Relaxed structures from a DFT study of the aqueous equilibrium [MoO2(C4H4O6)(OH)(H2O)]⁻ ⇌ [MoO2(C4H3O6)(OH)(H2O)]²⁻ + H⁺; ligand, in any protonation state: L-tartrate

They can include metastable forms and fragments. Learned potentials proposed many of the starting structures.

A dissolved species (4 C, 4 H, 1 Mo and 9 O atoms, charge -2, singlet), relaxed in B3LYP-D4 in a continuum of water:
18
pbc="F F F"
Mo 0.098 1.369 1.603
O -0.573 -0.796 1.59
C 0.058 -1.564 0.779
O -0.158 -2.774 0.617
C 1.121 -0.819 -0.044
O 1.457 0.363 0.631
C 0.592 -0.448 -1.451
O 0.507 -1.585 -2.281
C -0.756 0.293 -1.4
O -1.582 0.034 -2.296
O -0.941 1.136 -0.463
H 2.014 -1.452 -0.167
H 1.324 0.274 -1.861
O 0.63 2.927 1.102
O -1.77 1.668 1.993
O 0.633 1.231 3.227
H -0.33 -1.489 -2.775
H -2.325 1.63 1.196

A dissolved species (4 C, 6 H, 1 Mo and 10 O atoms, charge -2, singlet), relaxed in B3LYP-D4 in a continuum of water:
21
pbc="F F F"
Mo -0.187 -2.238 0.013
O -1.574 -0.82 0.962
C -1.669 0.358 0.452
O -2.424 1.247 0.856
C -0.748 0.577 -0.76
O 0.004 -0.585 -0.984
C 0.155 1.801 -0.581
O 0.999 1.654 0.556
C 1.028 2.057 -1.835
O 2.271 2.11 -1.625
O 0.444 2.206 -2.934
H -1.406 0.775 -1.626
H -0.5 2.679 -0.45
O 1.275 -0.892 1.512
O -0.446 -3.112 1.717
O -1.377 -3.03 -0.934
O 1.307 -2.961 -0.433
H 1.898 1.824 0.194
H 1.207 0.054 1.231
H -1.19 -2.788 2.25
H 0.932 -0.914 2.419

A dissolved species (4 C, 4 H, 1 Mo and 9 O atoms, charge -2, singlet), relaxed in B3LYP-D4 in a continuum of water:
18
pbc="F F F"
Mo -0.415 0.686 -1.957
O 0.774 1.777 1.961
C 0.566 1.312 0.834
O -0.29 1.771 -0.011
C 1.306 0.067 0.321
O 1.192 0.029 -1.076
C 0.702 -1.233 0.903
O 1.044 -1.392 2.262
C -0.823 -1.31 0.708
O -1.307 -0.866 -0.378
O -1.486 -1.822 1.635
H 2.367 0.118 0.614
H 1.133 -2.055 0.299
O -0.68 -0.567 -3.105
O 0.301 1.957 -2.865
O -2.226 1.33 -1.8
H 0.234 -1.72 2.698
H -2.391 1.917 -1.044

A dissolved species (4 C, 4 H, 1 Mo and 9 O atoms, charge -2, singlet), relaxed in B3LYP-D4 in a continuum of water:
18
pbc="F F F"
Mo 0.759 0.906 -1.534
O -1.176 1.617 2.204
C -1.565 0.454 1.912
O -2.695 -0.044 2.128
C -0.507 -0.445 1.233
O 0.691 0.302 1.025
C -0.956 -0.932 -0.157
O -0.976 0.18 -1.017
C 0.111 -1.898 -0.694
O 1.024 -1.278 -1.362
O 0.096 -3.107 -0.452
H -0.312 -1.31 1.888
H -1.942 -1.417 -0.106
O 2.658 0.711 -1.224
O 0.575 2.511 -0.958
O 0.602 1.02 -3.233
H 0.501 1.166 1.457
H 3.112 1.562 -1.11

A dissolved species (4 C, 4 H, 1 Mo and 9 O atoms, charge -2, singlet), relaxed in B3LYP-D4 in a continuum of water:
18
pbc="F F F"
Mo -0.691 -1.695 1.078
O -0.669 -1.582 -1.053
C 0.232 -0.846 -1.628
O 0.323 -0.691 -2.847
C 1.163 -0.161 -0.62
O 1.069 -0.868 0.575
C 0.767 1.316 -0.378
O 1.091 2.121 -1.491
C -0.713 1.49 0.01
O -1.24 0.618 0.769
O -1.296 2.5 -0.436
H 2.193 -0.173 -1.015
H 1.353 1.629 0.508
O -0.524 -1.081 2.894
O -0.152 -3.303 1.296
O -2.402 -1.839 0.876
H 0.345 2.745 -1.586
H -0.848 -0.179 3.049

A dissolved species (4 C, 4 H, 1 Mo and 9 O atoms, charge -2, singlet), relaxed in B3LYP-D4 in a continuum of water:
18
pbc="F F F"
Mo -1.801 -0.794 2.082
O 0.519 -0.298 2.126
C 0.988 0.203 1.073
O 2.208 0.438 0.861
C -0.043 0.535 -0.012
O -1.304 0.085 0.377
C 0.318 -0.13 -1.382
O -0.85 -0.292 -2.15
C 1.341 0.667 -2.199
O 2.446 1.021 -1.579
O 1.161 0.933 -3.377
H -0.062 1.635 -0.138
H 0.782 -1.115 -1.178
O -1.258 -2.415 2.421
O -1.842 0.152 3.546
O -3.466 -0.966 1.601
H -1.564 -0.452 -1.504
H 2.426 0.792 -0.568

A dissolved species (4 C, 6 H, 1 Mo and 10 O atoms, charge -2, singlet), relaxed in B3LYP-D4 in a continuum of water:
21
pbc="F F F"
Mo -1.731 0.747 0.319
O -0.239 -2.573 -1.296
C 0.699 -2.33 -0.482
O 1.817 -2.9 -0.47
C 0.493 -1.233 0.59
O -0.853 -0.921 0.813
C 1.216 0.092 0.174
O 0.27 0.995 -0.298
C 1.982 0.709 1.353
O 2.845 0.132 1.989
O 1.639 1.963 1.609
H 0.938 -1.622 1.52
H 1.989 -0.128 -0.586
O -3.332 0.096 0.249
O -1.666 1.579 1.823
O -1.663 -0.431 -1.917
O -1.953 2.233 -0.907
H -1.126 2.639 -1.212
H -1.08 0.057 -2.517
H 0.92 2.17 0.956
H -1.166 -1.275 -1.711

A dissolved species (4 C, 4 H, 1 Mo and 9 O atoms, charge -2, singlet), relaxed in B3LYP-D4 in a continuum of water:
18
pbc="F F F"
Mo 0.929 1.652 1.603
O 0.454 -0.49 2.223
C 0.289 -1.373 1.318
O 0.012 -2.568 1.509
C 0.46 -0.833 -0.107
O 0.866 0.515 -0.062
C -0.856 -0.947 -0.895
O -1.936 -0.31 -0.224
C -0.734 -0.352 -2.311
O -0.052 0.779 -2.412
O -1.276 -0.854 -3.281
H 1.224 -1.443 -0.621
H -1.128 -2.004 -1.004
O 1.288 3.035 0.601
O 2.272 1.542 2.708
O -0.524 2.091 2.459
H -1.683 0.598 0.014
H 0.394 0.962 -1.521

A dissolved species (4 C, 4 H, 1 Mo and 9 O atoms, charge -2, singlet), relaxed in B3LYP-D4 in a continuum of water:
18
pbc="F F F"
Mo -2.062 0.371 0.267
O -0.941 -1.524 -0.091
C 0.241 -1.584 0.418
O 1.009 -2.548 0.322
C 0.644 -0.292 1.146
O -0.522 0.421 1.458
C 1.55 0.599 0.265
O 2.85 0.064 0.161
C 0.948 0.85 -1.13
O -0.308 1.014 -1.214
O 1.745 0.893 -2.091
H 1.195 -0.542 2.068
H 1.577 1.583 0.771
O -3.187 -0.34 1.352
O -2.487 2.037 0.236
O -2.815 -0.159 -1.429
H 3.113 0.195 -0.77
H -2.549 -1.039 -1.74

A dissolved species (4 C, 4 H, 1 Mo and 9 O atoms, charge -2, singlet), relaxed in B3LYP-D4 in a continuum of water:
18
pbc="F F F"
Mo -1.309 0.898 -2.1
O 0.775 -0.111 -2.283
C 1.171 -0.814 -1.299
O 2.253 -1.422 -1.222
C 0.162 -0.882 -0.138
O -0.986 -0.147 -0.445
C 0.785 -0.337 1.156
O 1.07 1.046 1.064
C -0.116 -0.632 2.362
O -0.396 0.41 3.135
O -0.532 -1.743 2.625
H -0.084 -1.946 0.026
H 1.731 -0.869 1.348
O -1.647 0.086 -3.607
O -2.871 1.415 -1.515
O -0.433 2.38 -2.388
H 0.38 1.468 0.521
H 0.049 1.202 2.762

A dissolved species (4 C, 4 H, 1 Mo and 9 O atoms, charge -2, singlet), relaxed in B3LYP-D4 in a continuum of water:
18
pbc="F F F"
Mo 1.651 1.625 1.924
O 1.774 1.371 -0.541
C 0.815 0.727 -1.023
O 0.707 0.4 -2.242
C -0.303 0.34 -0.034
O 0.099 0.642 1.267
C -0.69 -1.166 -0.129
O -1.35 -1.562 1.052
C -1.591 -1.507 -1.331
O -2.597 -2.185 -1.146
O -1.24 -1.091 -2.514
H -1.192 0.948 -0.294
H 0.238 -1.758 -0.255
O 1.767 3.318 1.528
O 3.221 0.87 1.831
O 1.209 1.564 3.608
H -2.127 -2.081 0.768
H -0.392 -0.456 -2.469

A dissolved species (4 C, 6 H, 1 Mo and 10 O atoms, charge -2, singlet), relaxed in B3LYP-D4 in a continuum of water:
21
pbc="F F F"
Mo -1.54 0.937 0.111
O -0.211 -2.544 -1.237
C 0.697 -2.331 -0.38
O 1.761 -2.986 -0.273
C 0.523 -1.158 0.613
O -0.806 -0.75 0.773
C 1.332 0.097 0.112
O 0.439 0.944 -0.523
C 2.047 0.753 1.303
O 3.177 0.423 1.629
O 1.407 1.686 1.995
H 0.918 -1.506 1.582
H 2.142 -0.228 -0.562
O -3.196 0.453 0.205
O -1.259 1.912 1.521
O -1.634 -0.448 -1.937
O -1.7 2.302 -1.248
H -0.86 2.624 -1.612
H -1.148 -1.291 -1.686
H 0.46 1.829 1.718
H -2.549 -0.717 -2.103

A dissolved species with 12 outer waters (4 C, 28 H, 1 Mo and 21 O atoms, charge -2, singlet), relaxed in B3LYP-D4 in a continuum of water:
54
pbc="F F F"
Mo 1.094 0.25 -1.162
O 0.628 0.698 3.055
C 0.892 0.396 1.878
O 0.223 0.794 0.862
C 2.056 -0.529 1.503
O 2.418 -0.237 0.183
C 1.664 -2.029 1.582
O 1.576 -2.489 2.911
C 0.37 -2.331 0.813
O 0.21 -1.781 -0.323
O -0.442 -3.115 1.346
H 2.908 -0.359 2.18
H 2.471 -2.563 1.049
O 1.732 -0.707 -2.466
O 1.628 1.834 -1.518
O -0.713 0.446 -1.669
H 0.742 -2.992 2.975
H -1.502 -0.044 -1.283
O 2.138 -0.633 4.992
H 1.641 0 4.429
H 2.088 -1.437 4.438
O -0.542 3.174 3.379
H -0.206 2.251 3.286
H -1.502 3.082 3.47
O -1.164 -3.252 -2.181
H -2.052 -3.347 -1.799
H -0.68 -2.724 -1.5
O 2.796 3.173 1.241
H 3.076 3.633 2.045
H 1.887 3.517 1.065
O -2.916 -3.145 0.187
H -2.035 -3.19 0.639
H -3.57 -3.369 0.864
O -1.615 3.027 -0.937
H -2.15 2.689 -0.193
H -1.242 2.202 -1.316
O 0.231 4.176 0.887
H -0.343 3.767 0.202
H -0.127 3.851 1.745
O -2.449 1.367 1.24
H -1.478 1.194 1.228
H -2.692 1.444 2.175
O -1.81 0.365 -4.909
H -1.222 -0.4 -4.692
H -2.005 0.264 -5.852
O -0.168 -1.753 -4.274
H 0.56 -1.373 -3.739
H -0.65 -2.313 -3.623
O -2.95 -0.533 -0.687
H -2.946 0.052 0.104
H -2.961 -1.457 -0.341
O 3.156 0.53 -4.512
H 2.663 0.08 -3.792
H 3.281 -0.157 -5.183

A dissolved species with 12 outer waters (4 C, 28 H, 1 Mo and 21 O atoms, charge -2, singlet), relaxed in B3LYP-D4 in a continuum of water:
54
pbc="F F F"
Mo 0.842 0.36 -0.525
O 2.105 1.911 3.201
C 1.818 1.265 2.181
O 0.981 1.64 1.286
C 2.441 -0.104 1.877
O 2.369 -0.301 0.493
C 1.676 -1.25 2.575
O 1.89 -1.224 3.971
C 0.174 -1.242 2.255
O -0.197 -0.904 1.092
O -0.598 -1.597 3.173
H 3.489 -0.126 2.215
H 2.079 -2.186 2.145
O 0.7 -1.028 -1.57
O 1.62 1.557 -1.482
O -0.917 1.076 -0.612
H 1.037 -1.46 4.384
H -1.696 0.555 -0.258
O 2.959 3.867 -0.292
H 2.597 4.074 0.598
H 2.461 3.088 -0.6
O 0.364 3.593 -3.084
H -0.368 2.984 -3.311
H 0.924 3.038 -2.511
O 3.979 -2.9 4.72
H 3.222 -2.325 4.467
H 3.774 -3.76 4.323
O -1.471 1.402 -3.369
H -0.75 0.839 -3.743
H -1.358 1.306 -2.397
O -5.207 0.219 -1.744
H -4.556 0.058 -1.025
H -4.701 -0.03 -2.546
O 0.536 -0.292 -4.248
H 0.67 -0.67 -3.351
H 0.175 -1.021 -4.774
O -1.983 -2.112 -1.867
H -1.066 -1.777 -1.836
H -2.406 -1.645 -2.622
O -3.239 -1.334 2.543
H -2.286 -1.471 2.783
H -3.638 -2.217 2.578
O -3.08 -0.375 -0.022
H -3.155 -0.742 0.894
H -2.739 -1.111 -0.586
O 1.158 -3.617 -0.563
H 1.242 -3.502 0.395
H 0.982 -2.713 -0.898
O 2.008 4.541 2.297
H 2.68 5.053 2.773
H 2.002 3.659 2.736
O -3.352 -0.539 -3.739
H -2.724 0.226 -3.695
H -3.467 -0.734 -4.681

A dissolved species with 12 outer waters (4 C, 30 H, 1 Mo and 22 O atoms, charge -2, singlet), relaxed in B3LYP-D4 in a continuum of water:
57
pbc="F F F"
Mo 0.299 -1.429 -0.579
O -1.493 -0.303 0.01
C -1.508 0.966 -0.191
O -2.397 1.729 0.205
C -0.302 1.456 -1.002
O 0.587 0.387 -1.197
C 0.396 2.652 -0.345
O 0.912 2.304 0.935
C 1.539 3.197 -1.224
O 2.671 3.251 -0.678
O 1.251 3.556 -2.395
H -0.699 1.798 -1.974
H -0.353 3.455 -0.24
O 0.99 -0.369 1.488
O -0.41 -2.609 0.804
O -0.447 -2.166 -1.939
O 1.938 -1.921 -0.671
H 1.847 2.603 0.92
H 1.062 0.603 1.336
H -0.757 -2.175 1.619
H 0.275 -0.476 2.157
O 1.25 -4.713 1.319
H 0.709 -5.395 1.746
H 0.638 -3.947 1.193
O -3.597 0.153 2.284
H -3.971 -0.562 1.734
H -3.258 0.789 1.615
O 4.963 4.179 -1.834
H 5.197 4.993 -1.363
H 4.13 3.862 -1.399
O -0.643 2.095 3.312
H -0.829 1.142 3.322
H -0.133 2.229 2.488
O -2.578 -4.205 0.289
H -1.745 -3.699 0.448
H -2.705 -4.729 1.094
O -1.213 -1.01 2.973
H -2.105 -0.62 2.771
H -1.264 -1.362 3.874
O -1.29 4.154 -3.242
H -1.167 4.958 -3.768
H -0.383 3.923 -2.923
O 3.301 -1.591 2.445
H 3.409 -1.273 3.353
H 2.488 -1.144 2.12
O -3.855 -1.724 0.06
H -3.017 -1.209 0.067
H -3.555 -2.647 0.221
O 1.828 -5.336 -1.325
H 1.614 -5.162 -0.378
H 1.669 -6.284 -1.442
O 3.225 4.57 -4.047
H 3.979 4.535 -3.422
H 2.487 4.214 -3.497
O -3.179 -1.886 -2.737
H -2.225 -1.981 -2.543
H -3.579 -1.824 -1.845

A dissolved species with 12 outer waters (4 C, 30 H, 1 Mo and 22 O atoms, charge -2, singlet), relaxed in B3LYP-D4 in a continuum of water:
57
pbc="F F F"
Mo 0.553 -1.324 -0.082
O -1.347 -0.456 0.483
C -1.633 0.724 0.073
O -2.687 1.32 0.331
C -0.535 1.344 -0.803
O 0.539 0.444 -0.876
C -0.086 2.713 -0.281
O 0.427 2.613 1.04
C 0.975 3.342 -1.206
O 2.076 3.625 -0.666
O 0.659 3.532 -2.41
H -0.974 1.491 -1.805
H -0.969 3.375 -0.293
O 1.132 0.052 1.795
O 0.072 -2.503 1.336
O -0.098 -2.217 -1.411
O 2.263 -1.608 -0.153
H 1.313 3.03 0.992
H 0.886 0.99 1.625
H -0.771 -2.366 1.846
H 0.711 -0.198 2.654
O 1.862 -2.932 3.403
H 1.252 -2.901 2.631
H 2.678 -2.511 3.053
O 4.004 -1.707 2.029
H 4.136 -0.801 2.349
H 3.445 -1.605 1.227
O 2.494 4.654 -4.147
H 1.807 4.248 -3.565
H 3.224 4.819 -3.515
O 3.285 -3.355 -2.083
H 2.948 -2.739 -1.398
H 4.142 -3.649 -1.741
O -2.488 -1.083 -2.647
H -3.157 -1.416 -2.013
H -1.646 -1.418 -2.287
O -4.155 -0.754 1.661
H -4.267 -1.325 0.865
H -3.704 0.04 1.298
O 4.204 4.821 -1.882
H 3.424 4.407 -1.429
H 4.269 5.71 -1.503
O 0.095 -0.859 4.181
H 0.743 -1.596 4.113
H -0.741 -1.246 3.843
O -1.916 3.55 -3.351
H -0.996 3.529 -2.992
H -1.936 4.329 -3.926
O -2.109 -2.096 2.91
H -2.499 -2.872 3.34
H -2.864 -1.611 2.484
O -2.106 -4.02 -0.483
H -1.854 -4.114 0.449
H -1.399 -3.455 -0.86
O -4.189 -2.268 -0.668
H -4.989 -2.724 -0.968
H -3.501 -2.975 -0.564
